Relaxed surfaces of Hg2Ta2O7 (Fd-3m)

Miller indices refer to the conventional cell with roughly a = 10.5 Å. A slab's termination, or an adsorbate's site, needn't be the most stable one. Unless it was free, the lattice is the bulk crystal's, which may come from another functional.

A (111) slab (16 Hg, 56 O and 16 Ta atoms), relaxed in r2SCAN with the first 32 atoms held:
88
Lattice="7.4117 0 0 0 12.8374 0 0 0 27.0032" pbc="T T F"
Ta 0 0 11.597
Ta 3.706 0 11.597
Ta 1.853 3.209 11.597
Hg 5.559 3.209 11.597
Ta 0 6.419 11.597
Ta 3.706 6.419 11.597
Hg 1.853 9.628 11.597
Ta 5.559 9.628 11.597
O 0.447 1.882 11.989
O 3.259 1.882 11.989
O 5.559 5.865 11.989
O 4.153 8.3 11.989
O 6.965 8.3 11.989
O 1.853 12.283 11.989
O 1.853 3.725 13.502
O 0.447 6.161 13.502
O 3.259 6.161 13.502
O 5.559 10.144 13.502
O 4.153 12.579 13.502
O 6.965 12.579 13.502
O 5.559 3.209 13.866
O 1.853 9.628 13.866
Hg 0 2.14 14.623
Hg 3.706 2.14 14.623
Ta 1.853 5.349 14.623
Hg 5.559 5.349 14.623
Hg 0 8.558 14.623
Hg 3.706 8.558 14.623
Hg 1.853 11.768 14.623
Ta 5.559 11.768 14.623
O 1.853 1.07 15.379
O 5.559 7.488 15.379
O 1.84 1.068 7.064
O 4.537 8.477 7.418
O 5.838 5.792 7.593
O 2.07 5.447 8.029
O 5.7 11.77 8.06
Hg 3.79 4.305 8.524
Hg 0.06 4.599 8.476
Hg 3.966 10.456 8.482
Hg 5.569 0.988 8.594
Ta 5.451 7.363 8.58
Hg 1.919 7.491 8.58
Hg 0.002 10.659 8.633
Ta 1.861 1.096 8.813
O 1.817 9.594 9.143
O 5.445 3.055 9.175
O 1.776 2.835 9.538
O 0.392 0.214 9.591
O 3.339 0.199 9.559
O 4.104 6.693 9.661
O 7.08 6.852 9.682
O 5.701 9.068 9.708
O 4.138 10.964 11.14
O 5.558 0.568 11.179
O 0.43 4.518 11.156
O 3.267 4.518 11.172
O 1.873 6.96 11.218
O 6.972 10.981 11.2
O 5.532 0.755 15.715
O 0.626 4.427 15.743
O 3.473 4.513 15.708
O 1.888 6.891 15.803
O 6.83 11.069 15.801
O 4.02 11.212 15.764
O 2.658 9.194 16.411
Ta 3.889 4.542 17.532
O 5.84 5.054 17.479
O 0.15 8.726 17.516
Ta 5.458 1.053 17.571
O 7.31 2.251 17.581
Ta 3.341 10.577 17.573
Hg 5.744 7.49 17.737
Ta 1.936 7.689 17.652
Hg 1.731 1.055 17.777
O 4.629 2.769 17.841
O 1.581 11.407 17.757
O 3.799 0.098 17.919
O 3.641 6.505 17.909
Ta 0.213 4.328 18.096
O 5.145 10.248 18.062
O 2.235 3.997 18.185
Ta 7.127 10.688 18.195
O 0.866 6.253 18.264
O 6.539 12.603 18.353
O 2.715 9.069 18.752
O 7.168 4.053 19.732
O 7.368 10.317 19.852

A (211) slab (20 Hg, 70 O and 20 Ta atoms), relaxed in r2SCAN with the first 38 atoms held:
110
Lattice="7.4117 0 0 0 18.1548 0 0 0 25.5978" pbc="T T F"
O 1.853 1.905 11.175
O 1.853 6.443 11.175
O 4.153 7.956 11.471
O 6.965 7.956 11.471
O 4.153 12.495 11.471
O 6.965 12.495 11.471
Ta 0 6.052 11.729
Ta 3.706 6.052 11.729
Hg 0 15.129 11.729
Hg 3.706 15.129 11.729
O 0.447 4.147 11.987
O 3.259 4.147 11.987
O 0.447 17.763 11.987
O 3.259 17.763 11.987
O 5.559 5.66 12.283
O 5.559 10.199 12.283
Ta 1.853 3.026 12.799
Hg 5.559 3.026 12.799
O 1.853 9.834 12.799
Hg 1.853 12.103 12.799
Ta 5.559 12.103 12.799
O 1.853 14.373 12.799
O 5.559 0.392 13.315
O 5.559 14.008 13.315
O 0.447 1.905 13.611
O 3.259 1.905 13.611
O 0.447 6.443 13.611
O 3.259 6.443 13.611
Ta 0 0 13.869
Ta 3.706 0 13.869
Hg 0 9.077 13.869
Hg 3.706 9.077 13.869
O 4.153 11.711 14.127
O 6.965 11.711 14.127
O 4.153 16.25 14.127
O 6.965 16.25 14.127
O 1.853 4.147 14.423
O 1.853 17.763 14.423
O 1.103 1.445 6.645
O 5.515 5.582 7.163
O 1.359 16.54 7.214
Hg 2.261 9.783 7.724
O 0.489 11.519 7.707
O 3.352 11.505 7.729
Ta 1.458 0.195 7.797
O 3.905 15.649 7.857
Hg 5.791 14.943 8.347
Ta 2.161 15.244 8.502
Hg 1.832 5.992 8.571
O 1.604 8.045 8.671
O 0.372 14.233 8.746
O 1.839 3.881 8.779
Ta 5.546 6.244 8.78
O 5.483 8.08 8.917
O 2.9 0.56 9.039
O 5.536 12.618 9.084
O 0.309 0.346 9.314
Ta 0.067 12.065 9.344
O 2.948 13.832 9.428
Hg 0.008 3.016 9.486
Hg 3.657 3.01 9.507
Ta 3.748 12.041 9.505
O 4.096 5.563 9.815
O 7.005 5.567 9.817
O 6.879 10.275 9.867
O 4.042 10.169 10.008
O 1.962 16.358 9.993
O 1.801 11.664 10.15
O 5.534 2.21 10.347
Hg 5.566 18.124 10.534
Ta 5.555 9.195 10.629
Hg 1.808 9.072 10.706
Ta 1.858 0.043 10.759
O 5.565 16.014 10.823
Ta 1.858 6.008 14.839
O 5.565 8.192 14.775
Hg 1.808 15.134 14.892
Ta 5.555 15.011 14.969
Hg 5.566 6.082 15.063
O 5.534 3.841 15.25
O 1.801 12.542 15.448
O 1.962 7.849 15.604
O 4.042 14.037 15.59
O 6.879 13.931 15.73
O 4.096 0.489 15.783
O 7.005 0.484 15.78
Hg 0.008 3.035 16.111
Hg 3.657 3.042 16.091
Ta 3.748 12.165 16.093
O 2.948 10.374 16.169
O 0.309 5.706 16.284
Ta 0.067 12.142 16.254
O 5.536 11.589 16.514
O 2.9 5.491 16.559
O 5.483 16.127 16.681
O 1.839 2.171 16.819
Ta 5.546 17.962 16.818
O 0.372 9.973 16.852
O 1.604 16.161 16.927
Hg 1.832 0.059 17.027
Ta 2.161 8.963 17.096
Hg 5.791 9.264 17.251
O 3.905 8.557 17.741
Ta 1.458 5.857 17.801
O 0.489 12.688 17.891
O 3.352 12.702 17.869
Hg 2.261 14.424 17.874
O 5.515 0.47 18.434
O 1.359 7.667 18.384
O 1.103 4.606 18.953

A (111) slab (16 Hg, 56 O and 16 Ta atoms), relaxed in r2SCAN with the first 36 atoms held:
88
Lattice="7.4117 0 0 0 12.8374 0 0 0 25.4903" pbc="T T F"
O 5.559 0.554 11.205
O 0.447 4.537 11.205
O 3.259 4.537 11.205
O 1.853 6.973 11.205
O 4.153 10.956 11.205
O 6.965 10.956 11.205
Ta 0 0 11.597
Ta 3.706 0 11.597
Ta 1.853 3.209 11.597
Hg 5.559 3.209 11.597
Ta 0 6.419 11.597
Ta 3.706 6.419 11.597
Hg 1.853 9.628 11.597
Ta 5.559 9.628 11.597
O 0.447 1.882 11.989
O 3.259 1.882 11.989
O 5.559 5.865 11.989
O 4.153 8.3 11.989
O 6.965 8.3 11.989
O 1.853 12.283 11.989
O 1.853 3.725 13.502
O 0.447 6.161 13.502
O 3.259 6.161 13.502
O 5.559 10.144 13.502
O 4.153 12.579 13.502
O 6.965 12.579 13.502
O 5.559 3.209 13.866
O 1.853 9.628 13.866
Hg 0 2.14 14.623
Hg 3.706 2.14 14.623
Ta 1.853 5.349 14.623
Hg 5.559 5.349 14.623
Hg 0 8.558 14.623
Hg 3.706 8.558 14.623
Hg 1.853 11.768 14.623
Ta 5.559 11.768 14.623
O 3.012 2.366 7.511
O 4.4 8.784 7.511
O 0.27 1.588 7.619
O 4.997 5.857 7.585
O 7.141 8.007 7.619
O 2.414 12.276 7.585
Hg 3.797 4.231 7.742
Hg 3.614 10.649 7.742
O 1.603 5.448 8.048
O 5.809 11.866 8.048
Ta 1.978 1.085 8.483
Ta 5.434 7.504 8.483
Hg 5.884 1.007 8.629
Hg 0.015 4.229 8.619
Hg 1.527 7.426 8.629
Hg 7.397 10.647 8.619
O 5.817 3.027 9.353
O 1.595 9.445 9.353
O 0.637 0.217 9.816
O 3.406 0.458 9.762
O 1.808 2.601 9.824
O 6.775 6.636 9.816
O 4.006 6.877 9.762
O 5.603 9.02 9.824
O 1.853 1.065 15.181
O 5.558 7.484 15.181
O 5.56 0.562 15.977
O 0.443 4.538 15.978
O 3.263 4.54 15.976
O 1.852 6.981 15.977
O 4.148 10.958 15.976
O 6.969 10.957 15.978
Hg 1.853 1.076 17.541
Hg 5.559 7.495 17.541
Ta 5.559 1 17.77
Ta 0.064 4.321 17.771
Ta 3.642 4.321 17.77
Ta 1.853 7.419 17.77
Ta 3.77 10.739 17.77
Ta 7.348 10.739 17.771
O 4.233 2.449 17.966
O 6.884 2.449 17.969
O 5.558 4.745 17.967
O 0.528 8.868 17.969
O 3.178 8.868 17.966
O 1.853 11.164 17.967
O 1.853 3.808 18.375
O 0.514 6.127 18.375
O 3.192 6.127 18.374
O 5.559 10.227 18.375
O 4.22 12.546 18.374
O 6.898 12.545 18.375

A (331) slab (20 Hg, 70 O and 20 Ta atoms), relaxed in r2SCAN with the first 44 atoms held:
110
Lattice="7.4117 0 0 3.7058 16.1534 0 0 0 26.7784" pbc="T T F"
O 1.853 6.612 11.202
Ta 3.706 5.951 11.358
Ta 7.412 5.951 11.358
Hg 5.559 14.028 11.358
Ta 9.265 14.028 11.358
O 5.559 5.291 11.513
O 1.853 2.74 12.114
O 3.259 12.855 12.093
O 7.858 12.855 12.093
O 5.559 2.125 12.259
O 4.153 7.549 12.426
O 6.965 7.549 12.426
Hg 3.706 0.85 12.56
Hg 7.412 0.85 12.56
Ta 5.559 8.927 12.56
Hg 9.265 8.927 12.56
O 4.153 10.305 12.694
O 6.965 10.305 12.694
O 5.559 15.728 12.86
O 3.259 4.999 13.027
O 7.858 4.999 13.027
O 9.265 15.113 13.005
O 5.559 12.563 13.607
Ta 1.853 3.826 13.762
Hg 5.559 3.826 13.762
Ta 3.706 11.902 13.762
Ta 7.412 11.902 13.762
O 9.265 11.242 13.918
O 3.259 2.653 14.498
O 7.858 2.653 14.498
O 5.559 8.692 14.519
O 1.853 8.077 14.664
O 3.259 13.5 14.83
O 7.858 13.5 14.83
Hg 3.706 6.801 14.965
Hg 7.412 6.801 14.965
Hg 5.559 14.878 14.965
Ta 9.265 14.878 14.965
O 4.153 0.102 15.099
O 6.965 0.102 15.099
O 5.559 5.526 15.265
O 1.853 4.911 15.41
O 4.153 10.95 15.432
O 6.965 10.95 15.432
O 3.454 12.28 7.36
O 7.666 12.28 7.359
Hg 5.56 12.374 7.407
O 1.852 6.097 7.471
O 7.998 14.827 7.739
O 10.533 14.827 7.739
Hg 3.649 5.107 7.785
Hg 7.468 5.107 7.785
Ta 9.266 13.292 7.775
O 5.558 4.248 8.118
O 3.999 8.823 8.114
O 7.118 8.823 8.114
O 1.852 3.167 8.173
Hg 9.264 8.438 8.197
O 5.559 15.943 8.606
O 5.559 0.812 8.759
Ta 3.768 0.01 8.998
Ta 7.351 0.01 8.999
Ta 5.558 8.174 9.033
O 9.265 13.039 9.631
O 4.288 6.837 9.741
O 6.83 6.837 9.742
O 0.394 1.593 10.01
O 3.313 1.594 10.009
Ta 1.853 3.013 9.971
Hg 5.558 3.136 10.081
O 5.558 12.231 10.055
Hg 3.703 11.049 10.185
Hg 7.414 11.049 10.188
O 3.258 4.337 10.338
O 7.86 4.337 10.339
O 7.803 15.145 10.549
O 10.727 15.145 10.549
O 5.557 9.264 10.567
O 9.265 10.028 10.56
O 5.601 2.502 15.992
Hg 9.251 9.834 16.04
Ta 3.728 1.684 16.177
Ta 7.446 1.684 16.2
Ta 5.521 9.859 16.266
O 1.893 1.123 16.388
O 6.931 8.424 16.961
O 5.54 13.771 16.958
O 9.254 14.629 16.952
O 1.98 6.84 17.086
O 4.048 8.558 17.142
O 3.356 3.511 17.166
O 8.049 3.36 17.275
Hg 5.582 4.431 17.291
Ta 1.91 4.727 17.266
Hg 3.721 12.638 17.303
Hg 7.375 12.612 17.311
O 9.272 11.556 17.373
O 4.324 0.919 17.815
O 6.827 0.871 17.796
O 5.648 10.827 17.796
O 7.363 5.646 18.113
Ta 3.169 7.443 18.411
Ta 7.201 7.473 18.517
Ta 9.252 15.669 18.483
O 3.342 5.602 18.673
O 5.516 7.53 19.207
Hg 5.537 15.084 19.176
O 8.962 8.009 19.341
O 3.44 14.976 19.343
O 7.636 14.98 19.316

A (110) slab (12 Hg, 42 O and 12 Ta atoms), relaxed in r2SCAN with the first 22 atoms held:
66
Lattice="7.4117 0 0 0 10.4817 0 0 0 24.6113" pbc="T T F"
O 0.447 3.931 11.156
O 3.259 3.931 11.156
O 4.153 6.551 11.156
O 6.965 6.551 11.156
Ta 1.853 2.62 11.603
Hg 5.559 2.62 11.603
Hg 1.853 7.861 11.603
Ta 5.559 7.861 11.603
O 0.447 1.31 12.049
O 3.259 1.31 12.049
O 4.153 9.171 12.049
O 6.965 9.171 12.049
Ta 0 0 13.455
Ta 3.706 0 13.455
O 5.559 0.678 13.455
O 1.853 3.299 13.455
O 5.559 3.931 13.455
Hg 0 5.241 13.455
Hg 3.706 5.241 13.455
O 1.853 6.551 13.455
O 5.559 7.183 13.455
O 1.853 9.803 13.455
O 0.251 1.621 7.324
O 3.455 1.621 7.324
O 3.957 8.861 7.324
O 7.161 8.861 7.324
Hg 5.559 1.732 7.395
Hg 1.853 8.75 7.395
Ta 1.853 2.523 7.986
Ta 5.559 7.959 7.986
O 0.599 3.989 8.315
O 3.107 3.989 8.315
O 4.305 6.493 8.315
O 6.813 6.493 8.315
Ta 0 5.241 9.602
Ta 3.706 5.241 9.602
O 1.853 1.884 9.734
O 5.559 8.598 9.734
Hg 0 0 9.801
Hg 3.706 0 9.801
O 5.559 4.527 9.833
O 1.853 5.955 9.833
O 5.559 1.085 9.935
O 1.853 9.396 9.935
O 0.432 1.333 14.87
O 3.274 1.333 14.87
O 4.138 9.149 14.87
O 6.979 9.149 14.87
Hg 5.559 2.481 15.173
Hg 1.853 8.001 15.173
Ta 1.853 2.467 15.391
Ta 5.559 8.014 15.391
O 0.325 3.928 15.949
O 3.381 3.928 15.949
O 4.031 6.553 15.949
O 7.087 6.553 15.949
O 5.559 1.1 16.913
O 1.853 9.382 16.913
Hg 0 0 17.086
Hg 3.706 0 17.086
Ta 0 5.241 17.118
Ta 3.706 5.241 17.118
O 1.853 1.999 17.151
O 5.559 8.483 17.151
O 5.559 4.981 17.778
O 1.853 5.501 17.778

A (311) slab (16 Hg, 56 O and 16 Ta atoms), relaxed in r2SCAN with the first 38 atoms held:
88
Lattice="7.4117 0 0 -3.7058 12.2909 0 0 0 28.7406" pbc="T T F"
O 0.447 11.887 11.81
O 3.259 11.887 11.81
O 5.559 5.876 12.571
O 0.447 7.417 12.6
O 3.259 7.417 12.6
O 1.853 1.676 12.79
O 1.853 9.767 13.009
Ta 0 5.587 13.185
Ta 3.706 5.587 13.185
Hg -1.853 11.732 13.185
Ta 1.853 11.732 13.185
O 5.559 1.407 13.362
O -1.853 9.497 13.58
O -0.447 3.756 13.771
O 4.153 3.756 13.771
O 1.853 5.297 13.799
O 0.447 11.578 14.561
O 3.259 11.578 14.561
Hg 1.853 2.793 14.765
Ta 5.559 2.793 14.765
Hg 0 8.939 14.765
Hg 3.706 8.939 14.765
O -0.447 6.3 14.97
O 4.153 6.3 14.97
O 1.853 0.289 15.732
O -0.447 1.831 15.76
O 4.153 1.831 15.76
O 1.853 8.38 15.95
O 5.559 4.18 16.169
Ta 0 0 16.346
Ta 3.706 0 16.346
Ta -1.853 6.145 16.346
Hg 1.853 6.145 16.346
O -1.853 8.111 16.522
O 1.853 3.911 16.741
O -0.447 10.46 16.931
O 4.153 10.46 16.931
O 1.853 12.002 16.959
O 3.322 1.842 7.434
O 0.05 2.015 7.503
Hg 5.414 1.795 7.607
O -0.612 10.832 8.159
O 2.465 5.346 8.295
Ta 1.722 1.575 8.413
Hg 4.039 6.564 8.692
O -3.035 12.253 8.878
O 1.792 11.481 9.49
O 1.56 3.1 9.556
O -1.647 6.885 9.721
O 2.86 0.771 9.838
Ta -0.175 11.142 9.823
Ta 1.93 4.973 10.106
Ta 3.543 11.114 10.109
Hg 5.795 4.809 10.17
O 1.768 6.858 10.334
O 3.191 9.235 10.367
O 5.775 2.782 10.574
O 0.427 9.353 10.593
O -1.954 10.603 10.718
O 3.335 4.759 11.309
O 0.475 4.834 11.397
Hg 3.876 1.969 11.504
Hg -1.853 8.415 11.46
Ta 1.767 8.406 11.497
Hg 0.093 2.219 11.686
O -0.231 6.014 17.652
Hg 0.044 3.339 17.902
Hg 3.746 3.458 17.918
O 4.345 5.866 17.905
Hg 1.854 9.656 17.853
Ta -1.889 9.603 17.97
O 0.414 0.628 18.196
O 3.362 0.732 18.198
O 5.618 2.771 18.875
O -0.235 8.592 18.917
O 4.269 8.523 19.087
O -1.828 10.976 19.199
Hg 5.703 0.745 19.327
Ta 0.095 6.824 19.276
Ta 1.927 0.824 19.4
O 1.781 2.649 19.484
O 1.965 6.539 19.484
O 1.938 10.903 19.734
Ta 3.982 6.821 19.814
O -1.446 6.29 20.149
Hg 0.197 11.314 20.759
O 2.397 0.346 21.191
O 3.718 6.983 21.517

A (210) slab (20 Hg, 70 O and 20 Ta atoms), relaxed in r2SCAN with the first 45 atoms held:
110
Lattice="10.4817 0 0 -5.2408 11.7189 0 0 0 28.3767" pbc="T T F"
O -1.31 3.537 11.855
O -1.942 9.961 12.138
O 1.31 9.961 12.138
O 4.562 9.961 12.138
O 3.931 4.667 12.42
O 9.171 0.868 12.744
Hg 2.62 2.344 12.723
Ta 7.861 2.344 12.723
O 6.551 3.819 12.703
Hg 0 8.203 12.723
Ta 5.241 8.203 12.723
O 1.31 0.021 13.027
O -1.31 6.445 13.309
O 1.942 6.445 13.309
O 5.919 6.445 13.309
O 6.551 1.151 13.592
O 3.931 0.303 13.874
Hg 0 4.688 13.895
Ta 5.241 4.688 13.895
O -3.931 9.072 13.916
Ta -2.62 10.547 13.895
Hg 2.62 10.547 13.895
O 3.931 8.224 14.199
O 1.31 2.93 14.481
O 4.562 2.93 14.481
O 8.54 2.93 14.481
O -1.31 9.354 14.764
O 1.31 8.507 15.046
Hg 0 1.172 15.067
Ta 5.241 1.172 15.067
O 3.931 5.556 15.088
Hg -2.62 7.031 15.067
Ta 2.62 7.031 15.067
O 6.551 4.708 15.371
O -3.299 11.133 15.653
O 0.678 11.133 15.653
O 3.931 11.133 15.653
O 1.31 5.839 15.936
Hg 2.62 3.516 16.239
Ta 7.861 3.516 16.239
O -1.31 4.991 16.218
Ta 0 9.375 16.239
Hg 5.241 9.375 16.239
O 6.551 2.04 16.26
O 3.931 1.193 16.543
O 7.534 0.385 7.739
O -0.026 7.16 7.701
Hg 3.055 10.298 7.961
O 6.191 2.578 8.834
O 3.527 8.575 8.877
O 9.217 2.673 9.016
O 0.735 4.728 9.098
Hg 4.901 7.089 9.11
Ta 7.769 1.556 9.238
O -1.565 10.427 9.219
Ta -0.102 6.55 9.324
O 6.086 5.456 9.388
Hg 4.902 3.839 9.722
Hg 3.743 0.587 9.815
O 3.4 5.129 9.871
O -1.42 5.225 10.041
O 9.051 0.113 10.053
O -1.378 7.89 10.15
Ta -0.117 3.589 10.337
O -4.006 10.7 10.384
O 1.384 6.986 10.521
Ta -2.545 9.384 10.499
O 3.714 2.397 10.611
Hg 2.523 9.238 10.659
O 0.628 1.804 10.827
O 7.203 1.643 11.032
O 6.54 8.119 11.181
Ta 10.414 0.033 11.372
Ta 2.593 5.765 11.536
Hg 7.597 5.827 11.482
O 3.895 7.287 11.638
O 1.239 4.351 11.694
O -0.827 7.653 16.729
O 6.365 7.595 16.758
O 3.349 7.624 16.877
O 9.209 2.464 17.331
Hg 5.195 5.788 17.341
Ta -2.6 11.701 17.257
Hg 7.836 0.091 17.392
Ta -0.003 5.931 17.355
O -1.315 10.286 17.515
O 1.327 9.252 17.691
O 1.4 1.305 17.799
O 4.04 3.979 17.792
O 7.074 4.188 18.008
O 0.424 4.255 18.086
Hg -2.545 8.285 18.415
Hg 5.303 2.348 18.482
Ta 2.603 8.018 18.533
O -3.73 10.301 18.498
O 1.025 6.905 18.657
O 6.637 0.807 18.928
Ta 0.045 2.459 18.942
O -1.625 6.317 18.867
O 3.761 9.427 19.236
O 3.419 6.553 19.487
Ta 8.012 4.734 19.556
O 10.069 0.684 19.676
Ta 5.238 10.569 19.71
Hg 2.548 4.735 19.795
O 1.515 2.992 19.993
O -1.311 3.315 20.047
O 6.813 5.109 20.756
Hg 5.995 1.687 21.307
O 5.796 10.137 21.282
